Relaxed structures from a DFT study of these cases:
- bulk polar (Pca21) Hf0.5Zr0.5O2; ordered alloy, stress-free
- bulk bcc W; stress-free
- a shorted capacitor of polar (Pca21) Hf0.5Zr0.5O2 (001) between W(110) electrodes; 8 cation planes thick, ordered alloy, bcc W strained to fit the film, abrupt single-domain model

They can include metastable forms, forms that only their symmetry keeps from distorting, and reference structures, such as a clean host or a free molecule. Many lattices were held, and may come from another functional. Learned potentials proposed many of the starting structures, and made any amorphous part.

A periodic stack of film and electrode (21 Hf, 99 O, 6 Ta, 55 W and 21 Zr atoms), relaxed in r2SCAN+rVV10 with its third lattice vector free:
202
Lattice="5.2453 0 0 0.0046 15.1053 0 -2.536 2.146 31.7868" pbc="T T T"
Hf 5.106 10.032 0.047
O 0.774 6.611 0.593
O 3.395 11.011 0.633
O 3.382 0.948 0.658
O 0.762 1.55 0.751
O 3.458 5.99 0.776
O 0.83 11.613 0.813
O 1.412 8.984 1.08
O 4.015 13.614 1.131
O 1.376 14.096 1.149
O 4.005 3.533 1.163
O 1.361 4.036 1.162
O 4.044 8.624 1.179
Hf 0.16 7.601 2.42
Zr 2.752 10.026 2.439
Zr 2.776 15.062 2.435
Hf 0.159 2.612 2.457
Zr 2.784 4.926 2.484
Hf 0.162 12.715 2.464
O 1.915 6.653 3.137
O 4.54 0.937 3.199
O 1.918 1.637 3.19
O 4.551 5.964 3.219
O 4.522 11.018 3.168
O 1.899 11.694 3.222
O 3.855 3.587 3.725
O 1.206 3.979 3.722
O 3.818 8.65 3.689
O 1.17 9.001 3.656
O 3.838 13.681 3.705
O 1.204 14.064 3.715
Zr 2.452 2.598 5.008
Hf -0.168 4.948 5
Zr 2.455 7.64 4.965
Hf -0.176 9.994 4.958
Zr 2.453 12.685 5.002
Hf -0.176 15.024 4.988
O 3.318 0.894 5.705
O 0.682 1.606 5.714
O 3.311 5.933 5.675
O 0.694 6.645 5.702
O 3.328 10.976 5.685
O 0.688 11.677 5.718
O 1.384 3.975 6.249
O 4.036 8.624 6.23
O 1.394 9.02 6.217
O 4.028 3.583 6.252
O 4.034 13.654 6.263
O 1.385 14.053 6.261
Hf 0.158 2.61 7.518
Zr 2.779 4.969 7.515
Hf 0.169 7.666 7.496
Zr 2.791 10.006 7.51
Hf 0.175 12.687 7.526
Zr 2.796 15.02 7.535
O 1.927 1.636 8.197
O 4.557 5.966 8.209
O 1.92 6.685 8.203
O 4.559 10.993 8.23
O 1.934 11.719 8.214
O 4.546 0.92 8.258
O 3.849 3.596 8.762
O 1.207 3.983 8.765
O 3.859 8.63 8.773
O 1.211 9.034 8.769
O 3.865 13.652 8.812
O 1.222 14.057 8.808
Zr 2.463 2.588 10.03
Hf -0.169 4.963 10.015
Zr 2.447 7.662 10.036
Hf -0.173 9.999 10.045
Zr 2.446 12.677 10.08
Hf -0.175 14.997 10.068
O 0.678 1.609 10.721
O 3.303 5.933 10.694
O 3.298 10.945 10.706
O 3.322 0.884 10.774
O 0.686 6.652 10.762
O 0.674 11.703 10.762
O 4.029 3.592 11.264
O 1.384 3.966 11.27
O 4.015 8.618 11.321
O 1.376 9.026 11.307
O 4.027 13.635 11.371
O 1.376 14.061 11.363
Hf 0.146 2.598 12.513
Zr 2.761 4.972 12.519
Hf 0.163 7.681 12.565
Zr 2.794 10.017 12.582
Hf 0.2 12.685 12.633
Zr 2.819 14.992 12.626
O 1.927 1.635 13.189
O -0.702 5.956 13.216
O -0.639 10.934 13.198
O 2.003 11.781 13.21
O -0.674 0.91 13.33
O 1.914 6.691 13.258
O 3.826 3.594 13.747
O 1.182 3.961 13.776
O 1.227 9.053 13.83
O 3.871 8.617 13.893
O 3.911 13.623 13.935
O 1.265 14.098 13.933
Zr 2.466 2.536 15.01
Hf -0.196 4.949 14.986
Zr 2.398 7.679 15.08
Hf -0.174 10.041 15.099
Zr 2.436 12.687 15.181
Hf -0.176 15.001 15.155
O 0.599 11.844 15.547
O 3.257 10.899 15.635
O 3.208 5.858 15.676
O 0.553 6.738 15.705
O 3.24 15.873 15.698
O 0.651 1.639 15.8
O -1.271 3.517 16.21
O 1.346 3.988 16.27
O 1.319 9.078 16.342
O -1.292 8.659 16.51
O -1.2 13.614 16.564
O 1.387 14.088 16.601
Ta 0.235 2.635 17.534
Ta 2.807 4.959 17.464
Ta 0.159 7.667 17.614
Ta 2.852 10.044 17.598
Ta 0.259 12.719 17.712
O 2.054 11.815 17.829
Ta 2.976 14.911 17.766
O -0.523 10.905 17.871
O 1.207 6.063 18.032
O -1.078 1.303 18.077
O 3.755 6.598 18.071
O 1.544 16.307 18.311
O -0.959 4.045 18.371
O 1.573 3.733 18.611
O 1.576 8.773 18.609
W 2.218 12.207 19.966
W 1.111 5.406 20.078
W -0.204 10.891 20.1
W -0.687 13.585 20.111
W 1.705 14.913 20.112
W 1.462 2.446 20.215
W 3.464 6.67 20.167
W 2.832 9.417 20.249
W -1.018 16.31 20.216
W -1.335 3.922 20.332
W 0.507 8.055 20.347
W 1.362 10.173 22.334
W -1.503 11.513 22.302
W 0.891 12.869 22.307
W 3.25 14.232 22.342
W 2.821 1.851 22.371
W 0.019 3.244 22.377
W 2.383 4.631 22.357
W -0.46 6.002 22.363
W 1.918 7.373 22.401
W -0.982 8.766 22.394
W 0.412 15.587 22.383
W 2.334 12.19 24.546
W 1.416 2.562 24.59
W -1.452 3.933 24.567
W 0.928 5.312 24.56
W -1.923 6.698 24.56
W 0.443 8.078 24.585
W 2.813 9.457 24.575
W -0.049 10.821 24.552
W -0.537 13.546 24.56
W 1.865 14.918 24.569
W -0.982 16.286 24.569
W 2.368 4.627 26.747
W -0.503 5.992 26.745
W 2.807 1.875 26.814
W -0.051 3.236 26.762
W 1.863 7.385 26.781
W -0.995 8.766 26.795
W 1.386 10.101 26.808
W -1.483 11.477 26.765
W 0.899 12.856 26.763
W -1.946 14.264 26.802
W 0.436 15.615 26.796
W 0.874 5.218 28.834
W -1.885 6.729 28.842
W -0.422 13.51 28.838
W 1.349 2.646 28.899
W 2.399 12.206 28.901
W -1.552 3.93 29.017
W 0.449 7.974 29.029
W 2.724 9.304 29.049
W -0.093 10.681 28.996
W -0.999 16.398 29.014
W 1.869 14.825 29.062
O -1.182 12.145 30.254
O 1.649 10.879 30.367
O 0.814 16.36 30.381
O -1.867 5.5 30.528
O 0.741 6.394 30.554
O -1.967 15.527 30.625
Zr -0.135 4.758 31.702
Hf 2.497 7.067 31.693
Zr -0.11 14.816 31.689
Hf 2.528 17.201 31.732
Zr 0.005 9.685 31.756

A periodic stack of film and electrode (21 Hf, 99 O, 6 Ta, 55 W and 21 Zr atoms), relaxed in r2SCAN+rVV10 with its third lattice vector free:
202
Lattice="5.2453 0 0 0.0046 15.1053 0 -0.4914 -6.875 32.0234" pbc="T T T"
Ta 5.007 10.143 0.024
O 3.156 0.942 0.509
O 0.477 1.432 0.522
O 3.045 6.303 0.692
O 0.399 6.485 0.769
O 1.552 3.877 1.04
O 1.513 8.856 1.039
O 3.52 11.321 0.986
O 0.848 11.391 0.958
O 4.259 3.862 1.137
O 4.195 8.859 1.182
O 1.964 13.531 1.214
O 4.618 14.121 1.248
Zr 2.904 -0.148 2.377
Hf 0.214 2.565 2.399
Zr 2.779 4.963 2.43
Hf 0.1 7.675 2.539
Zr 2.813 10.092 2.536
Hf 0.248 12.75 2.463
O 1.929 1.6 3.05
O 4.531 1.001 3.222
O 4.455 6.018 3.221
O 1.828 6.625 3.18
O 4.54 11.049 3.308
O 1.888 11.655 3.355
O 3.864 3.597 3.631
O 1.209 3.978 3.619
O 3.829 8.64 3.707
O 1.196 9.027 3.682
O 3.913 13.646 3.702
O 1.28 14.106 3.682
Zr 2.497 2.558 4.915
Hf 5.111 -0.083 4.974
Hf 5.093 4.938 4.955
Zr 2.457 7.613 4.994
Hf 5.11 10.031 5.025
Zr 2.504 12.688 5.038
O 3.348 0.89 5.672
O 0.732 1.608 5.658
O 3.338 5.921 5.67
O 0.697 6.628 5.698
O 3.364 10.984 5.753
O 0.74 11.675 5.785
O 1.414 -1.045 6.246
O 4.065 3.568 6.192
O 1.429 3.962 6.178
O 4.061 8.613 6.244
O 1.426 8.996 6.242
O 4.08 13.664 6.254
Zr 2.824 -0.073 7.526
Hf 0.201 2.615 7.476
Zr 2.806 4.952 7.495
Hf 0.19 7.649 7.519
Zr 2.82 9.988 7.544
Hf 0.2 12.684 7.547
O 4.596 0.917 8.201
O 1.959 1.648 8.17
O 4.58 5.944 8.2
O 1.955 6.672 8.188
O 1.964 11.711 8.225
O 4.586 10.982 8.255
O 3.887 3.58 8.742
O 1.236 3.986 8.74
O 3.887 -1.448 8.785
O 1.251 -1.043 8.783
O 3.891 8.608 8.791
O 1.242 9.015 8.794
Hf -0.144 -0.09 10.037
Zr 2.483 2.607 10.021
Hf -0.147 4.952 10.02
Zr 2.474 7.639 10.062
Hf -0.147 9.971 10.067
Zr 2.486 12.665 10.062
O 3.329 0.878 10.693
O 0.705 1.625 10.708
O 3.327 5.904 10.688
O 0.698 6.659 10.732
O 3.331 10.935 10.73
O 0.699 11.694 10.73
O 4.051 -1.461 11.308
O 1.399 -1.053 11.307
O 4.047 3.574 11.286
O 1.408 3.985 11.277
O 4.045 8.593 11.332
O 1.401 9.019 11.344
Hf 0.197 2.615 12.529
Hf 0.196 -2.435 12.563
Zr 2.821 -0.088 12.559
Zr 2.818 4.965 12.558
Hf 0.213 7.65 12.589
Zr 2.836 9.991 12.605
O 4.6 0.896 13.217
O 1.962 1.652 13.186
O 4.628 5.897 13.195
O 2.001 6.715 13.201
O 4.636 10.927 13.221
O 1.997 11.753 13.18
O 3.895 -1.476 13.832
O 1.245 -1.037 13.838
O 3.904 3.553 13.834
O 1.259 3.982 13.808
O 3.931 8.582 13.874
O 1.284 9.039 13.914
Hf -0.159 4.91 15.042
Zr 2.433 -2.393 15.082
Hf -0.183 -0.092 15.071
Zr 2.465 2.55 15.054
Zr 2.479 7.659 15.127
Hf -0.158 9.984 15.116
O 3.264 0.808 15.649
O 3.34 5.89 15.625
O 0.686 6.678 15.649
O 3.284 10.939 15.594
O 0.68 11.728 15.643
O 0.657 1.617 15.742
O 1.372 3.892 16.34
O 4.003 -1.5 16.389
O 1.294 -0.986 16.411
O 3.971 3.599 16.421
O 3.972 8.684 16.421
O 1.334 8.963 16.566
Hf 0.05 7.516 17.523
Hf 0.199 -2.408 17.576
Hf 0.151 2.631 17.552
Zr 2.723 4.953 17.57
Zr 2.787 10.156 17.558
Zr 2.852 -0.257 17.655
O 2.153 -3.018 17.903
O 4.773 10.824 17.947
O 0.785 5.68 18.011
O 3.365 6.832 18.035
O 4.14 1.196 18.1
O 1.502 1.267 18.491
W 4.925 -4.276 20.011
W 2.152 -2.806 19.995
W 0.747 5.381 20.01
W 3.229 6.837 20.045
W 1.349 2.675 20.145
W 4.481 -1.464 20.182
W 1.566 -0.101 20.17
W 4.089 1.292 20.153
W 3.676 4.029 20.186
W 0.287 8.175 20.317
W 2.616 9.514 20.314
W 3.59 -3.511 22.336
W 0.723 -2.175 22.311
W 3.091 -0.792 22.328
W 0.256 0.604 22.334
W 2.642 1.968 22.346
W -0.192 3.361 22.33
W 2.185 4.736 22.307
W 4.568 6.086 22.352
W 1.7 7.423 22.364
W 4.076 8.848 22.384
W 1.215 10.258 22.367
W 4.562 -1.469 24.543
W 1.682 -0.094 24.533
W 4.057 1.29 24.541
W 1.205 2.672 24.533
W 3.584 4.04 24.53
W 0.727 5.408 24.544
W 3.124 6.771 24.544
W -0.214 -4.203 24.56
W 2.178 -2.834 24.561
W 0.28 8.158 24.565
W 2.661 9.526 24.56
W 3.118 -0.782 26.748
W 0.267 0.622 26.727
W 2.13 4.733 26.737
W 4.562 6.126 26.749
W 4.106 8.81 26.749
W 1.232 -4.905 26.784
W 3.625 -3.532 26.793
W 0.747 -2.16 26.789
W 2.618 1.986 26.753
W -0.234 3.359 26.76
W 1.702 7.469 26.772
W 1.679 -0.06 28.772
W 3.533 4.129 28.781
W -0.121 -4.285 28.879
W 4.52 -1.351 28.905
W 4.035 1.255 28.925
W 3.119 6.76 28.929
W 2.773 -5.621 28.974
W 2.314 -2.947 29.025
W 0.992 2.715 29.045
W 0.658 5.459 28.993
W 0.378 8.176 29.094
O 2.381 1.344 30.275
O 0.716 -0.832 30.533
O 0.697 -3.368 30.625
O 3.563 -2.183 30.571
O -0.177 1.775 30.726
O 0.752 4.073 30.667
O 3.286 3.956 30.762
O 0.443 6.746 30.774
O 3.131 6.669 31.004
Ta 1.502 -5.1 31.246
Ta 4.211 8.284 31.493
Ta 1.844 5.448 31.71
Ta 1.442 0.56 31.831
Ta -0.318 -2.139 31.966
